Relaxed structures: Fm-3m Au(110) on Cmc21 Si2N2O(110)

6 cells of Au(110) on 3 of Si2N2O(110), with [1-1-2] along [1-10]; the film is strained by +3.6% and +2.1% in the plane and −3.0% along its normal. The learned potential PET-MAD placed the film on the substrate, for up to three pairs of terminations. DFT then relaxed up to 6 Å on each side of the interface, with the rest of the substrate held and the rest of the film rigid, and the same atoms of each slab alone.

The interface (Au48N48O24Si48), relaxed in r2SCAN+rVV10:
168
Lattice="0 5.2174 0 -14.5465 0 0 0 0 43.2" pbc="T T F"
N -13.819 2.259 7.197
N -8.97 2.259 7.197
N -4.121 2.259 7.197
Si -12.316 2.621 7.614
Si -7.467 2.621 7.614
Si -2.618 2.621 7.614
O -11.732 4.103 7.724
O -6.883 4.103 7.724
O -2.034 4.103 7.724
N -11.366 1.462 8.355
N -6.517 1.462 8.355
N -1.668 1.462 8.355
Si -14.519 1.683 8.597
Si -9.67 1.683 8.597
Si -4.821 1.683 8.597
Si -12.12 0.007 8.876
Si -7.272 0.007 8.876
Si -2.423 0.007 8.876
N -13.802 0.19 9.165
N -8.953 0.19 9.165
N -4.104 0.19 9.165
O -14.326 2.77 9.831
O -9.477 2.77 9.831
O -4.628 2.77 9.831
Si -9.701 4.314 10.282
Si -4.852 4.314 10.282
Si -0.003 4.314 10.282
N -11.379 4.71 10.341
N -6.53 4.71 10.341
N -1.681 4.71 10.341
N -13.799 4.506 11.821
N -8.95 4.506 11.821
N -4.102 4.506 11.821
Si -12.126 4.879 11.884
Si -7.277 4.879 11.884
Si -2.429 4.879 11.884
O -11.867 1.174 12.415
O -7.019 1.174 12.415
O -2.17 1.174 12.415
N -11.373 3.775 12.975
N -6.524 3.775 12.975
N -1.675 3.775 12.975
Si -9.699 4.005 13.291
Si -4.85 4.005 13.291
Si -0.001 4.005 13.291
Si -12.123 2.328 13.529
Si -7.274 2.328 13.529
Si -2.425 2.328 13.529
N -13.797 2.558 13.845
N -8.948 2.558 13.845
N -4.1 2.558 13.845
O -14.292 5.16 14.406
O -9.443 5.16 14.406
O -4.594 5.16 14.406
Si -9.699 1.455 14.941
Si -4.85 1.455 14.941
Si -0.001 1.455 14.941
N -11.373 1.84 15.006
N -6.524 1.84 15.006
N -1.675 1.84 15.006
N -13.797 1.605 16.483
N -8.948 1.605 16.483
N -4.1 1.605 16.483
Si -12.123 1.991 16.548
Si -7.274 1.991 16.548
Si -2.425 1.991 16.548
O -11.867 3.503 17.083
O -7.019 3.503 17.083
O -2.17 3.503 17.083
N -11.373 0.887 17.644
N -6.524 0.887 17.644
N -1.675 0.887 17.644
Si -9.699 1.118 17.96
Si -4.85 1.118 17.96
Si -0.001 1.118 17.96
Si -12.123 4.658 18.198
Si -7.274 4.658 18.198
Si -2.425 4.658 18.198
N -13.797 4.888 18.514
N -8.948 4.888 18.514
N -4.1 4.888 18.514
O -14.292 2.272 19.074
O -9.443 2.272 19.074
O -4.594 2.272 19.074
Si -14.544 3.779 19.611
Si -9.701 3.781 19.608
Si -4.857 3.787 19.601
N -1.673 4.147 19.66
N -11.376 4.154 19.677
N -6.53 4.182 19.683
N -4.1 3.964 21.137
N -13.796 3.929 21.164
N -8.956 3.934 21.158
Si -12.12 4.329 21.223
Si -7.28 4.326 21.233
Si -2.426 4.381 21.182
O -2.211 0.737 21.533
O -11.931 0.667 21.655
O -6.99 0.593 21.829
N -6.531 3.211 22.309
N -1.68 3.314 22.331
N -11.371 3.231 22.358
Si -9.68 3.411 22.638
Si -4.864 3.459 22.589
Si -2.425 1.805 22.747
Si -14.541 3.474 22.652
Si -12.145 1.745 22.87
Si -7.221 1.759 22.95
N -4.095 2.019 23.1
N -13.824 1.999 23.193
N -8.925 1.956 23.189
O -4.595 4.611 23.727
O -9.286 4.529 23.769
O -14.187 4.589 23.804
N -1.74 1.122 24.131
Si -9.748 0.813 24.168
Si -4.815 0.933 24.221
Si -0.087 0.879 24.231
N -11.39 1.084 24.231
N -6.425 1.381 24.425
Au -2.961 1.055 25.826
Au -12.03 0.243 26.105
Au -6.98 2.551 26.163
Au -4.595 4.07 26.4
Au -9.325 1.095 26.466
Au -14.479 1.746 26.451
Au -14.249 4.45 27.394
Au -11.933 2.638 27.52
Au -9.399 3.709 27.525
Au -6.996 5.088 27.539
Au -2.175 3.251 27.563
Au -4.677 1.604 27.726
Au -2.146 0.671 28.876
Au -11.795 4.963 28.871
Au -7.016 2.639 28.989
Au -9.412 1.172 29.145
Au -14.404 2.39 29.127
Au -4.607 4.327 29.102
Au -7.015 0.122 30.403
Au -11.883 2.026 30.392
Au -2.204 3.509 30.417
Au -9.45 3.724 30.404
Au -14.286 5.172 30.376
Au -4.583 1.803 30.463
Au -9.445 1.006 31.833
Au -2.172 1.006 31.833
Au -14.294 2.745 31.833
Au -7.02 2.745 31.833
Au -11.869 4.484 31.833
Au -4.596 4.484 31.833
Au -14.293 0.135 33.173
Au -7.02 0.135 33.173
Au -11.869 1.874 33.173
Au -4.596 1.874 33.173
Au -9.444 3.613 33.173
Au -2.171 3.613 33.173
Au -9.446 1.001 34.776
Au -2.172 1.001 34.776
Au -14.295 2.74 34.776
Au -7.021 2.74 34.776
Au -11.87 4.479 34.776
Au -4.597 4.479 34.776
Au -14.297 0.131 35.913
Au -7.024 0.131 35.913
Au -11.873 1.87 35.913
Au -4.599 1.87 35.913
Au -9.448 3.609 35.913
Au -2.175 3.609 35.913

The strained slab of Fm-3m Au(110) alone (Au48), relaxed in r2SCAN+rVV10:
48
Lattice="0 5.2174 0 -14.5465 0 0 0 0 23.04" pbc="T T F"
Au -11.89 0.155 6.839
Au -2.292 0.378 6.823
Au -9.445 1.418 6.818
Au -7.057 2.805 6.788
Au -4.679 4.198 6.792
Au -14.386 1.622 6.853
Au -11.917 2.73 7.347
Au -14.362 4.261 7.256
Au -2.234 3.04 7.811
Au -9.477 3.977 7.81
Au -7.056 0.177 7.892
Au -4.647 1.615 7.899
Au -2.125 0.851 9.522
Au -9.43 0.985 9.522
Au -14.247 2.614 9.486
Au -6.998 2.674 9.502
Au -4.551 4.378 9.502
Au -11.864 4.475 9.498
Au -14.257 0.045 10.767
Au -6.983 0.043 10.798
Au -11.848 1.814 10.763
Au -4.571 1.797 10.8
Au -9.421 3.537 10.773
Au -2.13 3.52 10.774
Au -9.416 0.924 12.24
Au -2.143 0.924 12.24
Au -14.265 2.663 12.24
Au -6.992 2.663 12.24
Au -11.841 4.403 12.24
Au -4.568 4.403 12.24
Au -14.265 0.053 13.579
Au -6.992 0.053 13.579
Au -11.841 1.792 13.579
Au -4.567 1.792 13.579
Au -9.416 3.531 13.579
Au -2.143 3.531 13.579
Au -9.418 0.919 15.182
Au -2.144 0.919 15.182
Au -14.266 2.658 15.182
Au -6.993 2.658 15.182
Au -11.842 4.397 15.182
Au -4.569 4.397 15.182
Au -14.269 0.049 16.32
Au -6.995 0.049 16.32
Au -11.844 1.788 16.32
Au -4.571 1.788 16.32
Au -9.42 3.527 16.32
Au -2.147 3.527 16.32
